Relaxed point defects in TiBe2C2 (P-3m1)

Each is one defect in a periodic cell, named by the atoms that it adds and removes. Nearby atoms may have rearranged, and its site needn't be the most stable one. Unless it was free, the lattice is the bulk crystal's, which may come from another functional.

One interstitial H atom (Be6C6HTi3), relaxed in r2SCAN with the lattice free:
16
Lattice="0.025 -0.0144 5.1101 4.5487 2.7182 -10.205 -4.6189 2.6668 -10.2505" pbc="T T T"
Ti -0.063 5.334 -15.321
C 1.47 4.48 -13.991
Be -0.061 3.579 -13.451
Be 3.002 3.608 -13.436
Be 1.435 4.367 -12.119
C -3.097 3.559 -11.593
C -0.045 3.563 -11.543
Ti 1.506 2.718 -10.196
Be 3.092 1.904 -6.994
H -2.164 3.02 -6.883
Ti -1.499 2.636 -5.058
C -0.024 1.784 -3.786
C 3.037 1.803 -3.755
Be 1.475 0.919 -3.27
Be 0.005 1.767 -1.905
C -1.525 0.884 -1.323
